Relaxed crystal structures

Cu2GaAlS4 (I-4), relaxed in HSE06:
{"group": "I-4", "cell": {"a": 5.354, "c": 10.501}, "sites": [["Cu", "2a", 0, 0, 0], ["Cu", "2c", 0, 0.5, 0.25], ["Ga", "2b", 0, 0, 0.5], ["Al", "2d", 0, 0.5, 0.75], ["S", "8g", 0.2415, 0.252, 0.6261]]}

Cu2ZnSnS4 (I-4), relaxed in HSE06:
{"group": "I-4", "cell": {"a": 5.455, "c": 10.865}, "sites": [["Cu", "2a", 0, 0, 0], ["Cu", "2c", 0, 0.5, 0.25], ["Zn", "2b", 0, 0, 0.5], ["Sn", "2d", 0, 0.5, 0.75], ["S", "8g", 0.2452, 0.2581, 0.3779]]}

Ag2InAlSe4 (I-4), relaxed in HSE06:
{"group": "I-4", "cell": {"a": 6.091, "c": 11.424}, "sites": [["Ag", "2a", 0, 0, 0], ["Ag", "2c", 0, 0.5, 0.25], ["In", "2b", 0, 0, 0.5], ["Al", "2d", 0, 0.5, 0.75], ["Se", "8g", 0.2258, 0.2647, 0.6318]]}

Ag2ZnGeS4 (I-4), relaxed in HSE06:
{"group": "I-4", "cell": {"a": 5.76, "c": 10.508}, "sites": [["Ag", "2a", 0, 0, 0], ["Ag", "2c", 0, 0.5, 0.25], ["Zn", "2b", 0, 0, 0.5], ["Ge", "2d", 0, 0.5, 0.75], ["S", "8g", 0.2089, 0.2616, 0.6282]]}
